Relaxed structures: NbC on CdTe(001)

The contact is strained to fit the semiconductor's face, in one or more orientations, and the learned potential PET-MAD chose the terminations. DFT then relaxed each cell, with the semiconductor's middle held.

A periodic cell with two interfaces (C18Cd14Nb24Te18), relaxed in r2SCAN:
74
Lattice="4.6391 4.6391 0 -4.6391 4.6391 0 2.2494 -2.0721 38.527" pbc="T T T"
Cd -2.32 2.32 0
Cd 2.32 2.32 0
Te -2.32 4.639 1.64
Te 2.32 4.639 1.64
Cd 0 4.639 3.28
Cd 4.639 4.639 3.28
Te 0 2.319 4.92
Te 0 6.959 4.92
Cd 2.319 2.368 6.537
Cd 2.319 6.913 6.538
Te -2.339 4.641 8.115
Te 2.305 4.641 8.265
Cd 0.053 0.005 9.815
Cd -0.09 4.644 9.802
Te -0.034 2.331 11.586
Te -0.032 6.958 11.585
Te -2.366 4.645 12.518
C 2.269 4.645 13.397
Nb 2.274 2.568 13.608
Nb 0.194 4.646 13.647
Nb 4.348 4.645 13.63
Nb 2.272 6.722 13.608
Nb -0.054 2.327 15.741
C 2.269 2.329 15.683
Nb -2.373 4.648 15.714
C -0.046 4.647 15.698
Nb 2.263 4.644 15.747
C 4.58 4.645 15.67
Nb -0.051 6.966 15.747
C 2.268 6.962 15.684
Nb 4.586 4.649 17.836
C -0.051 2.332 17.874
Nb 2.268 2.335 17.879
C -2.37 4.646 17.854
Nb -0.06 4.649 17.865
C 2.262 4.646 17.932
C -0.051 6.966 17.877
Nb 2.273 6.952 17.88
Nb 2.214 0.01 20.113
Nb -0.055 2.29 20.111
C 2.264 2.332 20.118
Nb 4.586 2.349 20.112
C -0.063 4.64 20.149
C 4.57 4.639 20.062
Nb 2.295 4.653 20.146
C 2.265 6.968 20.119
Nb 2.255 2.317 22.223
Nb 2.273 6.972 22.226
C 2.27 0.005 22.303
C -0.057 2.336 22.302
C 4.581 2.32 22.31
C 2.254 4.644 22.331
Nb 4.589 4.639 22.259
Nb -0.06 4.651 22.262
Nb 2.071 0.024 24.397
Nb -0.05 2.132 24.386
Nb 4.58 2.525 24.388
Nb 2.46 4.654 24.409
C 4.584 4.646 24.544
Te -0.051 4.639 25.721
Te 2.254 2.345 26.084
Te 2.262 6.994 26.067
Cd -1.457 2.59 28.906
Cd 1.326 2.59 28.912
Te 2.246 0.257 30.311
Te 2.252 4.901 30.31
Cd -0.07 4.919 31.947
Cd 4.568 4.849 31.95
Te -0.07 2.567 33.606
Te 4.569 2.567 33.606
Cd -2.39 2.567 35.247
Cd 2.249 2.567 35.247
Te 2.249 0.247 36.887
Te 2.249 4.887 36.887

A periodic cell with two interfaces (C48Cd28Nb54Te33), relaxed in r2SCAN:
163
Lattice="9.2781 0 0 0 9.2781 0 3.5135 -0.3311 39.3055" pbc="T T T"
Cd 2.32 2.32 0
Cd 6.959 2.32 0
Cd 2.32 6.959 0
Cd 6.959 6.959 0
Te 2.32 0 1.64
Te 6.959 0 1.64
Te 2.32 4.639 1.64
Te 6.959 4.639 1.64
Cd 4.639 0 3.28
Cd 9.278 0 3.28
Cd 4.639 4.639 3.28
Cd 9.278 4.639 3.28
Te 4.639 2.32 4.92
Te 9.278 2.32 4.92
Te 4.639 6.959 4.92
Te 9.278 6.959 4.92
Cd 2.308 2.322 6.508
Cd 6.942 2.321 6.514
Cd 2.317 6.96 6.578
Cd 6.959 6.959 6.637
Te 2.411 0.058 8.187
Te 7.084 0.096 8.22
Te 7.087 4.545 8.222
Te 2.411 4.585 8.187
Cd 4.78 4.733 9.792
Cd 4.778 9.192 9.794
Cd 9.498 4.745 9.92
Cd 9.495 9.177 9.915
Te 8.44 6.961 11.129
Te 4.237 6.961 11.34
Te 4.333 2.326 11.925
Te 9.932 2.321 11.89
C 7.156 2.322 13.927
C 4.027 5.356 13.941
C 7.138 5.369 13.9
C 10.277 5.377 13.852
C 10.278 8.543 13.853
C 4.028 8.567 13.938
C 7.14 8.551 13.897
Nb 2.51 0.699 13.954
Nb 5.665 0.762 14.048
Nb 8.635 0.756 14.043
Nb 2.51 3.94 13.957
Nb 5.662 3.88 14.049
Nb 8.633 3.89 14.041
Nb 2.527 6.958 13.991
Nb 5.568 6.959 14.044
Nb 8.723 6.963 14.014
C 2.506 0.771 16.092
C 2.506 3.872 16.082
C 8.692 3.862 16.15
C 2.515 6.958 16.136
C 5.614 0.776 16.161
C 8.689 0.779 16.151
Nb 7.146 2.325 16.195
C 5.612 3.865 16.17
Nb 4.063 5.381 16.192
Nb 7.156 5.442 16.242
Nb 10.227 5.408 16.184
C 5.582 6.959 16.186
C 8.712 6.959 16.191
Nb 4.058 8.537 16.188
Nb 7.156 8.474 16.234
Nb 10.232 8.51 16.187
Nb 4.029 2.32 16.264
Nb 10.28 2.319 16.255
Nb 2.51 0.779 18.396
Nb 5.593 0.772 18.396
Nb 8.708 0.769 18.388
C 4.066 2.325 18.443
C 10.23 2.322 18.447
Nb 2.509 3.857 18.375
Nb 5.597 3.871 18.41
Nb 8.704 3.875 18.39
Nb 2.509 6.963 18.379
Nb 5.609 6.962 18.424
Nb 8.691 6.959 18.421
C 7.152 2.321 18.474
C 4.05 5.42 18.47
C 7.149 5.407 18.493
C 10.249 5.416 18.459
C 4.054 8.498 18.451
C 7.15 8.516 18.48
C 10.245 8.503 18.454
C 2.512 0.774 20.684
C 5.608 0.777 20.678
C 8.694 0.781 20.696
Nb 4.053 2.321 20.727
Nb 10.246 2.321 20.741
C 2.507 3.873 20.672
C 5.605 3.864 20.71
C 8.7 3.866 20.689
C 2.508 6.952 20.677
C 5.6 6.966 20.721
C 8.702 6.958 20.714
Nb 4.058 8.506 20.745
Nb 7.152 2.333 20.763
Nb 4.059 5.404 20.768
Nb 7.149 5.422 20.789
Nb 10.233 5.41 20.768
Nb 7.162 8.502 20.788
Nb 10.242 8.511 20.751
Nb 2.495 0.797 22.873
Nb 5.583 0.77 22.947
Nb 5.609 3.887 22.916
Nb 5.632 6.93 22.9
Nb 8.682 6.943 22.921
Nb 8.722 0.759 22.963
C 4.058 2.324 22.98
C 7.151 2.311 23.009
C 10.233 2.333 23.011
Nb 2.528 3.853 22.965
Nb 8.683 3.889 22.986
C 4.058 5.418 23.021
C 10.251 5.414 23.016
Nb 2.505 6.973 22.97
C 4.059 8.5 22.955
C 7.149 8.506 23.036
C 10.244 8.498 22.999
C 7.15 5.412 23.128
Nb 4.019 8.548 25.042
Nb 4.06 2.279 25.1
Nb 7.144 2.272 25.123
Nb 10.285 8.504 25.099
C 5.633 0.756 25.201
Nb 10.205 2.375 25.213
C 2.534 3.891 25.181
C 8.676 3.856 25.229
Nb 4.028 5.385 25.163
Nb 10.277 5.408 25.209
C 2.541 6.901 25.213
Nb 7.146 8.554 25.169
C 8.64 0.805 25.261
Nb 7.203 5.352 25.26
Te 5.395 7.105 27.006
Te 2.564 0.688 27.059
Te 8.797 7.107 27.055
Te 5.579 3.661 27.175
Te 10.43 4.008 27.911
Cd 3.493 4.339 29.433
Cd 4.351 -0.066 29.529
Cd 7.058 8.898 29.491
Cd 8.465 4.308 29.838
Te 3.494 6.738 30.956
Te 8.172 1.85 31.094
Te 3.547 2.112 31.182
Te 8.095 6.707 31.153
Cd 5.728 6.607 32.732
Cd 10.512 6.634 32.71
Cd 5.891 2.005 32.764
Cd 10.466 1.984 32.755
Te 5.833 4.308 34.385
Te 10.472 4.308 34.385
Te 5.833 8.947 34.385
Te 10.472 8.947 34.385
Cd 3.514 4.308 36.025
Cd 8.153 4.308 36.025
Cd 3.514 8.947 36.025
Cd 8.153 8.947 36.025
Te 3.514 1.988 37.665
Te 8.153 1.988 37.665
Te 3.514 6.628 37.665
Te 8.153 6.628 37.665

A periodic cell with two interfaces (C38Cd28Nb48Te31), relaxed in r2SCAN:
145
Lattice="9.2781 0 0 0 9.2781 0 -2.3131 -1.4536 36.0614" pbc="T T T"
Cd 2.32 2.32 0
Cd 6.959 2.32 0
Cd 2.32 6.959 0
Cd 6.959 6.959 0
Te 2.32 0 1.64
Te 6.959 0 1.64
Te 2.32 4.639 1.64
Te 6.959 4.639 1.64
Cd 0 0 3.28
Cd 4.639 0 3.28
Cd 0 4.639 3.28
Cd 4.639 4.639 3.28
Te 0 2.32 4.92
Te 4.639 2.32 4.92
Te 0 6.959 4.92
Te 4.639 6.959 4.92
Cd 2.318 6.954 6.544
Cd 6.96 6.959 6.546
Cd 2.305 2.315 6.572
Cd 6.973 2.32 6.571
Te 2.237 -0.018 8.223
Te 7.045 -0.011 8.228
Te 2.238 4.648 8.229
Te 7.037 4.652 8.228
Cd 4.639 0.928 9.726
Cd 4.639 3.706 9.731
Cd 0.006 0.557 9.97
Cd 0 4.087 9.97
Te 4.64 6.962 9.959
Nb 2.446 5.375 11.232
Nb 6.834 5.374 11.225
Nb 2.449 8.537 11.231
Nb 6.836 8.541 11.226
Nb 2.393 2.312 11.277
Nb 6.894 2.314 11.271
C 2.331 3.849 12.647
C 6.955 3.856 12.643
C 2.301 6.96 12.582
C 6.987 6.957 12.574
C 2.332 0.779 12.656
C 6.956 0.781 12.651
Nb 0.006 6.955 12.708
Nb 0.003 0.779 12.767
Nb 4.644 0.772 12.762
Nb 0.007 3.855 12.77
Nb 4.643 3.869 12.764
Nb 4.643 6.959 12.808
Nb 2.307 2.316 14.233
Nb 6.979 2.325 14.225
C 0.005 5.423 14.229
Nb 2.307 5.415 14.206
Nb 6.984 5.414 14.202
C 0.003 8.486 14.23
Nb 2.304 8.504 14.213
Nb 6.979 8.495 14.199
C 0.004 2.314 14.271
C 4.645 2.316 14.253
C 4.641 5.405 14.268
C 4.646 8.507 14.269
Nb -0.052 0.76 15.849
C 6.967 0.777 15.845
Nb 0.049 3.867 15.837
Nb 4.594 3.871 15.843
C 6.971 3.863 15.85
Nb 0.017 6.952 15.818
C 2.314 6.957 15.842
C 6.974 6.964 15.837
C 2.318 0.762 15.859
Nb 4.705 0.759 15.857
C 2.316 3.857 15.859
Nb 4.626 6.949 15.855
C 0.004 2.304 17.439
C 4.642 2.305 17.449
C -0.005 5.415 17.438
C 4.647 5.412 17.449
Nb 6.92 5.409 17.4
C 0.012 8.508 17.445
Nb 2.327 2.277 17.453
Nb 6.96 2.32 17.475
Nb 2.36 5.412 17.46
Nb 2.337 8.492 17.454
C 4.638 8.514 17.453
Nb 6.95 8.503 17.472
C 2.316 3.838 19.016
Nb -0.05 3.864 19.049
C 6.965 3.892 19.024
Nb -0.004 6.985 19.046
C 2.322 6.983 19.028
Nb 4.652 6.985 19.047
C 6.967 6.959 18.998
C 2.322 0.731 19.066
Nb 0.049 0.764 19.14
Nb 4.597 0.761 19.143
C 6.965 0.775 19.054
Nb 4.697 3.863 19.05
Nb 6.965 5.477 20.435
Nb 2.322 -0.824 20.504
Nb 6.967 2.273 20.532
Nb 2.321 2.362 20.514
Nb 2.313 5.384 20.533
Nb 6.969 -0.739 20.567
C -0.022 5.39 20.614
C 4.668 5.387 20.621
C 0.03 -0.786 20.729
C 4.617 -0.785 20.735
C 0.003 2.327 20.712
C 4.64 2.322 20.72
Nb 0.289 3.874 22.103
Nb 4.344 3.871 22.104
Nb -0.039 6.924 22.063
Nb 4.683 6.924 22.065
Nb -0.304 0.769 22.24
Nb 4.967 0.767 22.247
C 6.966 0.821 22.2
C 2.32 3.715 22.217
Te 6.963 5.429 23.264
Te 2.321 6.002 23.325
Te 0.023 2.656 24.6
Te 4.636 2.657 24.602
Te -0.061 8.263 24.575
Te 4.715 8.259 24.578
Cd 6.969 3.157 26.13
Cd 2.329 3.059 26.204
Cd 2.327 8.013 26.173
Cd 6.967 7.925 26.271
Te 2.326 5.527 27.695
Te 6.966 5.502 27.778
Te 6.966 0.931 27.945
Te 2.326 0.874 28
Cd 0.032 5.503 29.438
Cd 4.621 5.503 29.437
Cd 4.674 0.865 29.55
Cd -0.021 0.865 29.55
Te 0.006 3.185 31.141
Te 4.646 3.185 31.141
Te 0.006 7.824 31.141
Te 4.646 7.824 31.141
Cd 2.326 3.185 32.781
Cd 6.965 3.185 32.781
Cd 2.326 7.824 32.781
Cd 6.965 7.824 32.781
Te 2.326 0.866 34.421
Te 6.965 0.866 34.421
Te 2.326 5.505 34.421
Te 6.965 5.505 34.421

A periodic cell with two interfaces (C39Cd28Nb49Te32), relaxed in r2SCAN:
148
Lattice="4.6391 4.6391 0 -9.2781 9.2781 0 -1.852 -0.4348 37.544" pbc="T T T"
Cd -2.32 2.32 0
Cd 2.32 2.32 0
Cd -6.959 6.959 0
Cd -2.32 6.959 0
Te -2.32 4.639 1.64
Te 2.32 4.639 1.64
Te -6.959 9.278 1.64
Te -2.32 9.278 1.64
Cd -4.639 4.639 3.28
Cd 0 4.639 3.28
Cd -9.278 9.278 3.28
Cd -4.639 9.278 3.28
Te 0 2.32 4.921
Te -4.639 6.959 4.921
Te 0 6.959 4.921
Te -4.639 11.598 4.921
Cd -2.328 2.503 6.43
Cd -2.332 6.9 6.568
Cd -6.986 7.068 6.63
Cd -6.967 11.467 6.653
Te 2.608 4.786 7.871
Te -2.473 9.267 8.17
Te -2.101 4.604 8.251
Te -6.91 9.221 8.464
Cd -4.611 4.462 9.413
Cd 0.534 4.508 9.723
Cd -9.392 9.412 10.055
Te -6.728 11.968 10.882
Cd -3.044 9.41 10.982
Te -0.451 6.731 11.124
Te -5.096 6.992 11.096
Nb -7.015 8.936 11.811
Te -1.164 2.662 12.05
C -8.191 7.819 13.158
Nb -9.732 9.21 13.293
C -5.963 9.995 13.319
Nb -3.731 3.11 13.448
C -5.103 4.573 13.424
Nb -6.612 6.129 13.404
Nb -4.5 8.534 13.395
Nb -1.144 5.266 13.504
Nb -7.461 11.485 13.451
C -6.319 12.762 14.723
C -2.432 4.214 14.841
C -0.104 6.523 14.834
C -5.512 7.308 14.826
C -3.222 9.614 14.79
C -8.686 10.362 14.807
Nb -4.725 11.2 14.822
Nb -0.901 2.665 15.02
Nb -4 5.716 14.951
Nb -1.63 8.145 14.958
Nb -7.096 8.847 14.956
Nb 1.396 4.934 15.104
Nb -3.6 3.036 16.448
Nb -1.282 5.386 16.433
Nb -6.695 6.149 16.417
C -8.256 7.681 16.441
Nb -4.357 8.458 16.387
Nb -9.806 9.225 16.38
C -5.901 10.018 16.442
C -2.054 1.507 16.477
C 0.245 3.805 16.495
C -5.141 4.602 16.467
C -2.822 6.927 16.492
Nb -7.474 11.553 16.462
Nb -4.781 11.17 17.935
Nb -0.894 2.664 18.007
Nb 1.415 4.972 18.033
Nb -3.991 5.748 18.022
C -5.538 7.305 18.02
Nb -1.669 8.067 18.019
Nb -7.094 8.848 17.997
C -3.205 9.638 18.023
C -8.634 10.388 18.039
C -6.304 12.714 18.05
C -2.446 4.21 18.071
C -0.115 6.537 18.08
C -2.058 1.505 19.63
C 0.265 3.821 19.605
C -5.138 4.604 19.596
Nb -6.701 6.149 19.624
C -2.826 6.919 19.591
C -8.235 7.697 19.585
Nb -4.376 8.478 19.608
Nb -9.798 9.23 19.638
C -5.925 10.011 19.57
Nb -7.465 11.556 19.63
Nb -3.589 3.043 19.678
Nb -1.272 5.369 19.658
C -2.43 4.219 21.225
Nb -3.971 5.781 21.209
C -0.122 6.527 21.228
C -5.53 7.311 21.155
Nb -1.671 8.08 21.204
Nb -7.064 8.859 21.222
C -3.214 9.626 21.151
C -8.637 10.386 21.185
Nb -4.748 11.172 21.2
C -6.297 12.724 21.185
Nb -0.879 2.684 21.273
Nb 1.413 4.977 21.276
Nb -6.697 6.15 22.608
Nb -4.378 8.484 22.568
Nb -7.431 11.534 22.592
Nb -3.575 3.039 22.702
Nb -1.299 5.396 22.687
Nb -9.796 9.249 22.688
C -5.131 4.606 22.792
C -8.239 7.702 22.788
C -2.048 1.506 22.88
C 0.275 3.8 22.878
C -2.855 6.955 22.863
C -5.909 10.002 22.898
Nb -0.81 2.628 24.22
Nb 1.43 4.898 24.209
Nb -4.075 5.78 24.163
Nb -1.671 8.172 24.154
Nb -7.099 8.799 24.199
Nb -4.713 11.209 24.192
Te -6.726 6.167 25.529
Te -3.746 3.259 25.628
Te -9.619 9.112 25.67
Cd -1.588 5.736 25.884
Te 0.342 3.771 26.612
Cd -6.244 10.29 26.618
Cd 2.67 4.287 28.342
Cd -1.826 8.92 28.944
Te -1.881 6.279 29.208
Te -1.914 2.19 29.304
Te -6.454 6.908 29.308
Te -6.459 11.004 29.405
Cd 0.33 1.876 30.965
Cd -4.158 6.521 30.982
Cd 0.47 6.492 30.954
Cd -4.071 11.176 31
Te -4.171 4.204 32.624
Te 0.468 4.204 32.624
Te -8.811 8.843 32.624
Te -4.171 8.843 32.624
Cd -1.852 4.204 34.264
Cd 2.787 4.204 34.264
Cd -6.491 8.843 34.264
Cd -1.852 8.843 34.264
Te -1.852 1.885 35.904
Te -6.491 6.524 35.904
Te -1.852 6.524 35.904
Te -6.491 11.163 35.904
